Relaxed structures from a DFT study of AlMe2Cl adsorbed on bare Pd(111)

They can include metastable forms and reference structures, such as a clean host or a free molecule. Learned potentials proposed many of the starting structures, and made any amorphous part.

A slab (AlC2ClH6Pd64), relaxed in r2SCAN+rVV10 with the first 32 atoms held:
74
Lattice="11.0037 0 0 -5.5019 9.5295 0 0 0 28" pbc="T T F"
Pd 0 1.589 5
Pd 2.751 1.589 5
Pd 5.503 1.589 5
Pd 8.254 1.589 5
Pd -1.375 3.971 5
Pd 1.375 3.971 5
Pd 4.127 3.971 5
Pd 6.878 3.971 5
Pd -2.751 6.354 5
Pd 0 6.354 5
Pd 2.751 6.354 5
Pd 5.503 6.354 5
Pd -4.127 8.736 5
Pd -1.375 8.736 5
Pd 1.375 8.736 5
Pd 4.127 8.736 5
Pd 1.375 0.794 7.246
Pd 4.127 0.794 7.246
Pd 6.878 0.794 7.246
Pd 9.629 0.794 7.246
Pd 0 3.177 7.246
Pd 2.751 3.177 7.246
Pd 5.503 3.177 7.246
Pd 8.254 3.177 7.246
Pd -1.375 5.559 7.246
Pd 1.375 5.559 7.246
Pd 4.127 5.559 7.246
Pd 6.878 5.559 7.246
Pd -2.751 7.942 7.246
Pd 0 7.942 7.246
Pd 2.751 7.942 7.246
Pd 5.503 7.942 7.246
Pd 0.003 0.001 9.475
Pd 8.25 0.003 9.474
Pd -1.379 2.391 9.48
Pd 1.377 2.381 9.475
Pd 4.127 2.381 9.473
Pd 6.877 2.383 9.468
Pd -2.744 4.784 9.512
Pd -0.002 4.759 9.47
Pd 2.749 4.766 9.474
Pd 5.504 4.764 9.471
Pd -4.117 7.143 9.51
Pd 1.376 7.149 9.468
Pd 4.129 7.147 9.474
Pd -1.398 7.153 9.548
Pd -2.745 9.526 9.492
Pd -0.009 9.517 9.485
Pd -0.001 1.593 11.735
Pd 2.742 1.6 11.726
Pd 5.518 1.596 11.719
Pd 8.263 1.585 11.735
Pd 6.875 3.939 11.719
Pd 1.383 3.965 11.74
Pd 4.124 3.968 11.725
Pd 0.045 6.332 11.719
Pd 2.756 6.348 11.737
Pd 5.471 6.356 11.72
Pd 1.4 8.728 11.732
Pd 4.123 8.74 11.736
Pd -4.152 8.751 11.733
Pd -1.361 3.963 11.752
Pd -1.368 8.757 11.813
Pd -2.799 6.327 11.925
Al -1.183 6.848 13.746
H 6.54 6.332 13.873
C -3.383 6.164 13.954
H 7.797 5.159 14.34
Cl -1.309 9.019 14.288
H -3.083 6.911 14.71
H -0.418 4.757 15.004
C -0.345 5.833 15.185
H 0.716 6.084 15.256
H -0.81 6.056 16.15

A slab (AlC2ClH6Pd64), relaxed in r2SCAN+rVV10 with the first 32 atoms held:
74
Lattice="11.0037 0 0 -5.5019 9.5295 0 0 0 28" pbc="T T F"
Pd 0 1.589 5
Pd 2.751 1.589 5
Pd 5.503 1.589 5
Pd 8.254 1.589 5
Pd -1.375 3.971 5
Pd 1.375 3.971 5
Pd 4.127 3.971 5
Pd 6.878 3.971 5
Pd -2.751 6.354 5
Pd 0 6.354 5
Pd 2.751 6.354 5
Pd 5.503 6.354 5
Pd -4.127 8.736 5
Pd -1.375 8.736 5
Pd 1.375 8.736 5
Pd 4.127 8.736 5
Pd 1.375 0.794 7.246
Pd 4.127 0.794 7.246
Pd 6.878 0.794 7.246
Pd 9.629 0.794 7.246
Pd 0 3.177 7.246
Pd 2.751 3.177 7.246
Pd 5.503 3.177 7.246
Pd 8.254 3.177 7.246
Pd -1.375 5.559 7.246
Pd 1.375 5.559 7.246
Pd 4.127 5.559 7.246
Pd 6.878 5.559 7.246
Pd -2.751 7.942 7.246
Pd 0 7.942 7.246
Pd 2.751 7.942 7.246
Pd 5.503 7.942 7.246
Pd 0.008 0.022 9.51
Pd 5.499 0.002 9.474
Pd 8.254 0.001 9.47
Pd -1.364 2.377 9.511
Pd 1.357 2.394 9.549
Pd 4.131 2.389 9.464
Pd 6.879 2.384 9.471
Pd 2.735 4.748 9.51
Pd -2.748 4.763 9.473
Pd 0.009 4.759 9.509
Pd 5.494 4.768 9.477
Pd -1.375 7.145 9.472
Pd 1.376 7.147 9.47
Pd 4.124 7.149 9.465
Pd 6.872 7.153 9.478
Pd -2.754 9.523 9.465
Pd 2.803 1.557 11.693
Pd 5.508 1.587 11.738
Pd 8.221 1.594 11.719
Pd -1.414 3.993 11.732
Pd 4.144 3.967 11.745
Pd 6.869 3.976 11.735
Pd -2.759 6.359 11.735
Pd -0.02 6.381 11.719
Pd 2.771 6.373 11.718
Pd 5.506 6.351 11.735
Pd -4.113 8.722 11.748
Pd -1.37 8.732 11.738
Pd 1.373 8.739 11.725
Pd 4.12 8.711 11.717
Pd -0.048 1.561 11.908
Pd 1.373 4.034 11.903
Al 1.549 2.293 13.598
H 0.542 5.275 13.919
C -0.487 1.444 14.013
C 1.241 4.44 14.023
H 10.222 0.396 14.098
H 9.653 2.101 14.129
H 2.196 4.795 14.409
H 0.764 3.832 14.816
H 0.135 1.598 14.918
Cl 2.769 1.707 15.239

A slab (AlC2ClH6Pd64), relaxed in r2SCAN+rVV10 with the first 32 atoms held:
74
Lattice="11.0037 0 0 -5.5019 9.5295 0 0 0 28" pbc="T T F"
Pd 0 1.589 5
Pd 2.751 1.589 5
Pd 5.503 1.589 5
Pd 8.254 1.589 5
Pd -1.375 3.971 5
Pd 1.375 3.971 5
Pd 4.127 3.971 5
Pd 6.878 3.971 5
Pd -2.751 6.354 5
Pd 0 6.354 5
Pd 2.751 6.354 5
Pd 5.503 6.354 5
Pd -4.127 8.736 5
Pd -1.375 8.736 5
Pd 1.375 8.736 5
Pd 4.127 8.736 5
Pd 1.375 0.794 7.246
Pd 4.127 0.794 7.246
Pd 6.878 0.794 7.246
Pd 9.629 0.794 7.246
Pd 0 3.177 7.246
Pd 2.751 3.177 7.246
Pd 5.503 3.177 7.246
Pd 8.254 3.177 7.246
Pd -1.375 5.559 7.246
Pd 1.375 5.559 7.246
Pd 4.127 5.559 7.246
Pd 6.878 5.559 7.246
Pd -2.751 7.942 7.246
Pd 0 7.942 7.246
Pd 2.751 7.942 7.246
Pd 5.503 7.942 7.246
Pd -1.372 2.384 9.491
Pd 1.376 2.379 9.473
Pd 4.128 2.38 9.472
Pd 6.881 2.389 9.507
Pd 8.249 4.736 9.549
Pd -0.012 4.756 9.487
Pd 2.751 4.759 9.472
Pd 5.52 4.756 9.515
Pd -1.371 7.142 9.465
Pd 1.379 7.139 9.473
Pd 4.133 7.136 9.48
Pd 6.872 7.142 9.471
Pd -2.751 9.522 9.476
Pd 0.002 9.528 9.473
Pd 2.753 9.527 9.473
Pd 5.502 9.527 9.476
Pd 5.493 1.546 11.719
Pd 8.259 1.544 11.728
Pd 0.011 1.56 11.731
Pd 2.752 1.573 11.728
Pd 1.393 3.962 11.727
Pd 4.103 3.968 11.725
Pd 2.759 6.345 11.739
Pd -2.742 6.386 11.715
Pd 0.014 6.359 11.729
Pd -4.124 8.729 11.738
Pd -1.37 8.724 11.731
Pd 1.385 8.714 11.729
Pd 4.135 8.715 11.734
Pd -1.347 3.95 11.819
Pd 5.505 6.354 11.756
Pd 6.837 3.935 11.923
Al -2.913 5.077 13.748
H 6.001 2.496 13.865
C 6.395 3.517 13.95
Cl -1.103 3.88 14.301
H 5.612 4.171 14.336
H 7.191 3.402 14.708
H 6.653 6.789 14.989
C -3.384 6.315 15.179
H -2.637 7.109 15.253
H 7.574 5.804 16.146

A slab (AlC2ClH6Pd64), relaxed in r2SCAN+rVV10 with the first 32 atoms held:
74
Lattice="11.0037 0 0 -5.5019 9.5295 0 0 0 28" pbc="T T F"
Pd 0 1.589 5
Pd 2.751 1.589 5
Pd 5.503 1.589 5
Pd 8.254 1.589 5
Pd -1.375 3.971 5
Pd 1.375 3.971 5
Pd 4.127 3.971 5
Pd 6.878 3.971 5
Pd -2.751 6.354 5
Pd 0 6.354 5
Pd 2.751 6.354 5
Pd 5.503 6.354 5
Pd -4.127 8.736 5
Pd -1.375 8.736 5
Pd 1.375 8.736 5
Pd 4.127 8.736 5
Pd 1.375 0.794 7.246
Pd 4.127 0.794 7.246
Pd 6.878 0.794 7.246
Pd 9.629 0.794 7.246
Pd 0 3.177 7.246
Pd 2.751 3.177 7.246
Pd 5.503 3.177 7.246
Pd 8.254 3.177 7.246
Pd -1.375 5.559 7.246
Pd 1.375 5.559 7.246
Pd 4.127 5.559 7.246
Pd 6.878 5.559 7.246
Pd -2.751 7.942 7.246
Pd 0 7.942 7.246
Pd 2.751 7.942 7.246
Pd 5.503 7.942 7.246
Pd 2.752 0.002 9.468
Pd 5.504 0 9.475
Pd 10.981 0.006 9.549
Pd -1.37 2.379 9.492
Pd 1.367 2.37 9.485
Pd 4.123 2.386 9.474
Pd 6.88 2.383 9.474
Pd -2.75 4.763 9.475
Pd 0.001 4.764 9.474
Pd 2.75 4.766 9.468
Pd 5.498 4.773 9.48
Pd -1.378 7.148 9.474
Pd 1.377 7.146 9.471
Pd 6.876 7.141 9.47
Pd 4.134 7.167 9.512
Pd 2.76 9.526 9.509
Pd 2.775 1.581 11.732
Pd 5.498 1.594 11.735
Pd 8.226 1.604 11.733
Pd -1.384 3.982 11.726
Pd 1.391 3.978 11.719
Pd 4.136 3.968 11.734
Pd 6.876 3.975 11.735
Pd -2.744 6.348 11.74
Pd 2.748 6.321 11.719
Pd -0.003 6.351 11.725
Pd -4.082 8.714 11.72
Pd -1.371 8.73 11.737
Pd 1.344 8.739 11.72
Pd 0.007 1.609 11.814
Pd 5.516 6.346 11.752
Pd 4.076 8.71 11.924
Al -5.312 9.217 13.748
H 2.403 8.73 13.869
C 3.483 8.552 13.95
Cl 0.076 1.859 14.293
H 3.652 7.547 14.338
H 3.791 9.298 14.705
H 6.4 7.111 15.008
C -4.501 8.184 15.19
H -3.434 8.406 15.262
H 6.042 8.42 16.154

A slab (AlC2ClH6Pd64), relaxed in rev-vdW-DF2 with the first 32 atoms held:
74
Lattice="11.0752 0 0 -5.5376 9.5914 0 0 0 28.182" pbc="T T F"
Pd 0 1.599 5.033
Pd 2.769 1.599 5.033
Pd 5.539 1.599 5.033
Pd 8.308 1.599 5.033
Pd -1.384 3.997 5.033
Pd 1.384 3.997 5.033
Pd 4.154 3.997 5.033
Pd 6.923 3.997 5.033
Pd -2.769 6.395 5.033
Pd 0 6.395 5.033
Pd 2.769 6.395 5.033
Pd 5.539 6.395 5.033
Pd -4.154 8.793 5.033
Pd -1.384 8.793 5.033
Pd 1.384 8.793 5.033
Pd 4.154 8.793 5.033
Pd 1.384 0.799 7.293
Pd 4.154 0.799 7.293
Pd 6.923 0.799 7.293
Pd 9.692 0.799 7.293
Pd 0 3.198 7.293
Pd 2.769 3.198 7.293
Pd 5.539 3.198 7.293
Pd 8.308 3.198 7.293
Pd -1.384 5.595 7.293
Pd 1.384 5.595 7.293
Pd 4.154 5.595 7.293
Pd 6.923 5.595 7.293
Pd -2.769 7.994 7.293
Pd 0 7.994 7.293
Pd 2.769 7.994 7.293
Pd 5.539 7.994 7.293
Pd 2.766 0.005 9.527
Pd 5.537 0.003 9.535
Pd 1.372 2.387 9.545
Pd 4.147 2.403 9.534
Pd 6.921 2.401 9.535
Pd -0.003 4.797 9.533
Pd 2.765 4.798 9.528
Pd 5.531 4.806 9.541
Pd 8.304 4.796 9.535
Pd -1.39 7.197 9.535
Pd 1.382 7.195 9.53
Pd 6.917 7.19 9.529
Pd 11.047 0.006 9.607
Pd -1.38 2.396 9.553
Pd 4.156 7.215 9.571
Pd 2.775 9.589 9.568
Pd 2.786 1.596 11.802
Pd 5.528 1.608 11.807
Pd 8.277 1.618 11.802
Pd -1.398 4.011 11.797
Pd 1.392 4.008 11.789
Pd 4.156 3.999 11.807
Pd 6.914 4.006 11.807
Pd -2.769 6.394 11.81
Pd -0.009 6.396 11.798
Pd 2.76 6.367 11.787
Pd 5.544 6.395 11.822
Pd -4.116 8.777 11.789
Pd -1.386 8.791 11.809
Pd 1.347 8.8 11.788
Pd 0.002 1.622 11.89
Pd 4.095 8.771 12.011
Al 5.744 9.227 13.844
H 2.365 8.76 13.946
C 3.458 8.62 14.036
Cl 0.107 1.821 14.387
H 3.653 7.621 14.45
H 3.755 9.409 14.758
H 6.377 7.106 15.144
C -4.589 8.185 15.33
H -3.516 8.402 15.436
H 5.989 8.435 16.28

A slab (AlC2ClH6Pd64), relaxed in vdW-DF2 with the first 32 atoms held:
74
Lattice="11.5682 0 0 -5.7841 10.0183 0 0 0 29.4364" pbc="T T F"
Pd 0 1.671 5.257
Pd 2.892 1.671 5.257
Pd 5.785 1.671 5.257
Pd 8.677 1.671 5.257
Pd -1.446 4.175 5.257
Pd 1.445 4.175 5.257
Pd 4.339 4.175 5.257
Pd 7.231 4.175 5.257
Pd -2.892 6.68 5.257
Pd 0 6.68 5.257
Pd 2.892 6.68 5.257
Pd 5.785 6.68 5.257
Pd -4.339 9.184 5.257
Pd -1.446 9.184 5.257
Pd 1.445 9.184 5.257
Pd 4.339 9.184 5.257
Pd 1.445 0.835 7.618
Pd 4.339 0.835 7.618
Pd 7.231 0.835 7.618
Pd 10.123 0.835 7.618
Pd 0 3.34 7.618
Pd 2.892 3.34 7.618
Pd 5.785 3.34 7.618
Pd 8.677 3.34 7.618
Pd -1.446 5.844 7.618
Pd 1.445 5.844 7.618
Pd 4.339 5.844 7.618
Pd 7.231 5.844 7.618
Pd -2.892 8.349 7.618
Pd 0 8.349 7.618
Pd 2.892 8.349 7.618
Pd 5.785 8.349 7.618
Pd 2.882 0.004 9.947
Pd 2.887 5.015 9.948
Pd 1.444 7.515 9.947
Pd 5.783 0.003 9.953
Pd -1.442 2.499 9.977
Pd 1.426 2.491 9.965
Pd 4.33 2.513 9.952
Pd 7.232 2.507 9.956
Pd -0.004 5.01 9.952
Pd 5.776 5.026 9.963
Pd 8.674 5.01 9.954
Pd -1.454 7.518 9.954
Pd 4.341 7.549 10.007
Pd 7.222 7.512 9.95
Pd 2.905 10.015 10.002
Pd 11.527 0.001 10.054
Pd 2.912 1.669 12.311
Pd 5.773 1.685 12.325
Pd 8.644 1.688 12.331
Pd -1.46 4.187 12.315
Pd 1.453 4.184 12.303
Pd 4.342 4.18 12.324
Pd 7.222 4.187 12.324
Pd -2.896 6.679 12.328
Pd -0.011 6.68 12.312
Pd 2.891 6.654 12.303
Pd 5.784 6.691 12.346
Pd -4.301 9.172 12.329
Pd -1.451 9.184 12.326
Pd 1.401 9.197 12.292
Pd -0.007 1.682 12.409
Pd 4.261 9.167 12.734
Al -5.38 9.627 14.456
H 2.316 8.916 14.585
C 3.397 9.006 14.702
Cl 0.231 1.73 15.139
H 3.791 8.109 15.177
H 3.616 9.911 15.268
H 6.502 7.381 15.684
C 6.631 8.43 15.96
H -3.893 8.581 16.248
H 6.003 8.651 16.828
